Relaxed structures: amorphous Si72Ca28 oxynitride with 17% N

A learned potential made each cell by melting and quenching, and DFT then relaxed it at 0 K.

A cell of the glass, with its volume free (Ca11N10O50Si27), relaxed in r2SCAN+rVV10:
98
Lattice="10.9465 0 0 0 10.9465 0 0 0 10.9465" pbc="T T T"
O 7.558 4.947 0.015
Si 2.197 7.312 0.181
Ca 8.078 0.434 0.639
Si 7.501 3.483 0.617
O 8.981 2.788 0.813
O 0.705 6.933 0.883
Ca 9.925 8.505 0.952
O 10.917 4.549 1.099
O 10.118 10.68 1.064
O 7.893 7.26 1.259
O 0.461 1.949 1.478
Si 10.341 3.163 1.635
O 5.356 7.716 1.603
O 2.872 7.851 1.571
Ca 4.389 5.184 1.671
O 6.959 9.777 1.726
Si 0.593 5.753 1.99
Si 0.188 0.384 2.073
O 6.757 3.516 2.06
Si 6.867 8.21 2.129
O 1.711 10.764 2.102
O 2.019 5.281 2.612
Si 4.072 8.182 2.582
N 4.104 9.739 3.109
O 9.984 3.4 3.19
O 10.014 8.577 3.188
O 8.046 1.487 3.258
O 10.692 6.108 3.303
Si 2.728 10.606 3.434
O 10.484 0.487 3.525
Si 6.904 2.692 3.502
N 3.846 3.808 3.538
O 5.561 1.724 3.606
O 4.093 6.974 3.713
O 6.882 8.079 3.695
O 3.043 1.199 3.839
Ca 6.243 10.375 3.877
Si 2.455 4.55 4.036
Si 4.134 2.323 4.19
Si 10.427 7.471 4.225
Si 9.141 0.841 4.354
O 1.256 3.541 4.632
O 1.807 10.041 4.644
Si 10.571 3.344 4.692
O 7.103 3.64 4.715
O 0.783 7.753 5.198
O 9.904 1.991 5.332
O 2.68 5.581 5.315
Si 3.848 6.796 5.346
O 9.327 6.903 5.339
N 8.443 10.658 5.307
O 10.104 4.447 5.721
Ca 7.113 7.482 5.771
Si 1.787 8.891 5.801
O 4.224 2.493 5.858
N 3.387 8.278 6.082
O 5.134 6.288 6.165
O 6.341 1.124 6.332
N 6.086 9.48 6.294
Si 9.227 5.61 6.38
Si 7.246 10.695 6.492
Ca 5.964 4.148 6.555
O 7.703 5.476 6.765
N 3.845 0.061 7.03
Si 4.876 1.435 7.023
Si 4.538 9.392 6.981
Ca 10.357 0.359 7.059
O 1.441 1.504 7.148
Ca 2.107 3.609 7.241
N 1.328 9.688 7.239
Si 2.237 0.183 7.62
O 10.032 5.83 7.77
O 8.117 10.819 7.892
O 8.756 8.234 8.029
N 5.143 2.37 8.349
O 3.673 4.799 8.278
O 4.586 8.89 8.521
Ca 4.691 6.719 8.594
Si 9.857 7.162 8.647
O 0.392 7.718 8.742
Si 8.775 9.682 8.912
Si 0.936 9.332 9.003
N 10.353 10.093 9.224
O 1.971 10.872 9.23
O 2.032 3.354 9.684
Si 3.192 4.474 9.809
Si 5.206 2.252 9.993
O 6.41 7.086 9.95
O 9.194 6.822 10.122
O 7.777 9.68 10.174
O 1.931 8.664 10.259
Ca 5.485 9.499 10.466
O 6.788 2.388 10.609
N 3.074 5.964 10.636
O 4.624 0.906 10.681
O 4.448 3.64 10.673
Si 7.68 6.559 10.712
Ca 2.356 1.387 10.845

A cell of the glass, with its volume free (Ca11N10O50Si27), relaxed in r2SCAN+rVV10:
98
Lattice="10.9162 0 0 0 10.9162 0 0 0 10.9162" pbc="T T T"
O 2.014 2.784 0.038
Si 3.168 3.968 0.093
Si 6.071 3.896 0.203
O 0.877 8.62 0.159
N 2.603 10.692 0.266
O 10.462 2.131 0.402
Si 2.107 7.623 0.586
O 6.835 6.926 1.006
Si 0.894 2.634 1.206
O 1.18 6.472 1.266
O 8.655 9.22 1.379
O 7.338 0.573 1.522
N 3.172 4.678 1.589
O 8.755 5.226 1.735
O 3.009 8.394 1.725
O 0.508 4.146 1.777
N 6.061 4.371 1.806
Si 2.722 10.15 1.823
Si 7.101 5.621 1.943
Si 1.75 5.212 2.238
Si 7.684 10.109 2.282
Ca 10.606 8.781 2.382
O 4.117 10.733 2.392
O 1.42 1.832 2.481
O 6.272 9.434 2.848
N 1.526 10.127 2.993
Si 9.063 5.592 3.33
O 7.414 6.088 3.525
N 10.103 6.835 3.508
Si 1.101 0.698 3.635
Ca 4.424 4.281 3.648
Si 5.145 10.467 3.586
O 1.944 5.698 3.748
O 10.412 0.858 3.838
O 5.836 1.024 3.805
O 8.374 10.311 3.77
O 9.266 4.264 4.23
Ca 2.759 8.043 4.166
Si 9.154 0.464 4.732
Ca 6.489 7.87 4.672
O 4.432 6.44 4.99
N 4.605 9.676 4.978
O 1.689 1.071 5.077
N 8.222 1.856 5.072
Si 10.458 7.276 5.068
O 0.715 8.389 5.141
Si 6.53 1.601 5.155
O 3.114 3.245 5.239
O 5.931 3.1 5.405
Si 8.895 3.378 5.532
O 8.975 7.947 5.67
Ca 1.788 4.909 5.886
Si 2.616 1.959 6.095
O 10.847 6.137 6.141
O 9.506 10.546 6.086
O 6.232 0.472 6.268
O 10.264 3.094 6.341
Si 4.73 10.658 6.405
O 7.911 4.285 6.517
Si 4.582 6.356 6.62
O 5.86 7.429 6.84
Si 9.054 9.16 6.786
N 3.667 0.933 6.874
Si 6.346 3.775 6.888
O 5.316 4.988 7.065
O 1.63 2.754 7.283
Ca 1.26 8.332 7.389
O 7.561 9.289 7.398
N 3.126 6.584 7.45
Si 0.076 2.939 7.809
O 5.003 9.678 7.779
Ca 9.655 6.07 7.939
Si 6.216 8.565 7.961
O 9.988 8.652 7.983
O 6.297 2.756 8.064
O 10.473 1.619 8.599
O 10.612 4.184 8.742
O 2.059 9.687 8.839
Ca 4.602 1.727 8.889
Si 2.501 6.262 9.005
O 0.913 6.58 9.013
N 6.351 8.029 9.52
O 2.844 4.809 9.641
O 8.649 6.655 9.96
Ca 8.887 9.055 10.002
O 8.514 0.639 10.11
Si 10.061 1.145 10.073
O 6.451 5.149 10.087
Ca 4.389 9.483 10.076
O 5.855 0.338 10.219
Si 1.416 10.024 10.244
Si 7.022 6.688 10.293
O 3.094 7.286 10.257
O 10.807 10.642 10.269
O 4.609 3.269 10.65
Ca 10.368 5.271 10.819
Si 7.105 1.061 10.893
O 7.11 2.673 10.85

A cell of the glass, with its volume free (Ca11N10O50Si27), relaxed in r2SCAN+rVV10:
98
Lattice="11.0955 0 0 0 11.0955 0 0 0 11.0955" pbc="T T T"
O 4.527 0.511 0.147
O 3.253 4.468 0.163
Si 10.756 1.083 0.417
O 2.677 7.034 0.528
O 0.191 2.574 0.569
O 6.27 2.476 0.746
O 4.313 9.086 0.943
O 0.822 0.126 1.137
O 8.249 9.396 1.207
Si 5.133 1.527 1.273
O 9.423 0.822 1.356
O 7.892 6.115 1.482
Si 3.586 4.036 1.665
Si 3.166 8.088 1.671
O 3.792 2.416 1.77
Ca 9.786 7.533 1.837
Ca 6.518 8.003 1.809
O 11.029 5.587 2.038
O 1.759 8.906 2.04
Si 8.897 10.544 2.078
Ca 8.931 4 2.23
O 4.821 4.854 2.29
Ca 1.489 1.967 2.513
O 2.209 4.217 2.534
Si 0.896 10.214 2.453
O 5.493 0.593 2.553
O 10.37 9.83 2.709
N 3.981 7.431 2.936
Si 0.713 4.667 3.111
O 10.979 3.32 3.309
Si 4.641 5.998 3.464
O 8.224 7.989 3.497
N 7.968 11.004 3.464
O 1.494 11.072 3.662
Si 6.192 0.012 3.888
O 6.136 6.568 3.88
O 8.14 2.734 3.963
N 8.534 5.359 4.421
Si 7.661 6.772 4.386
Si 8.13 1.221 4.6
O 1.118 5.236 4.63
O 10.598 7.572 4.833
N 5.227 10.116 4.811
N 4.006 5.321 4.859
Ca 9.228 9.406 4.993
Si 8.097 3.92 5.162
N 6.632 1.026 5.288
O 2.214 7.438 5.318
Si 2.517 5.753 5.361
Ca 4.468 8.165 5.445
O 9.466 0.955 5.487
Si 0.715 7.843 5.809
Ca 2.25 0.351 5.887
O 7.506 7.631 5.863
O 9.528 3.49 5.971
Ca 10.186 5.568 6.025
O 6.868 3.913 6.117
Si 5.439 0.095 6.2
O 0.713 1.917 6.306
O 0.459 9.361 6.35
O 4.289 1.215 6.503
Si 10.256 2.089 6.455
Ca 4.823 3.508 6.558
O 3.463 9.719 6.83
O 2.503 5.377 6.968
O 0.509 6.844 7.129
Si 7.461 7.371 7.475
O 6.064 10.374 7.511
O 9.939 10.702 7.706
O 6.044 6.627 7.774
O 8.872 6.556 7.847
Si 0.07 9.716 7.94
O 9.678 2.092 8.011
Si 1.801 6.379 8.089
O 2.56 7.807 8.23
Si 2.855 9.396 8.258
O 1.47 10.297 8.441
N 7.896 8.663 8.524
O 5.542 4.108 8.681
Si 9.366 0.698 8.806
O 10.649 8.505 8.856
Si 6.998 10.154 8.867
Si 5.639 5.649 9.07
Si 9.262 7.677 9.124
N 7.792 0.494 9.217
N 1.582 5.645 9.534
O 3.586 9.788 9.609
O 4.29 6.29 9.688
Ca 7.097 2.797 9.856
O 10.457 0.576 10.023
O 6.8 5.902 10.175
O 6.08 9.7 10.173
Si 2.933 5.888 10.497
N 9.418 6.829 10.536
Ca 11.025 4.701 10.826
Si 4.629 10.069 10.768
O 8.729 4.215 10.945
Si 8.188 5.766 11.018
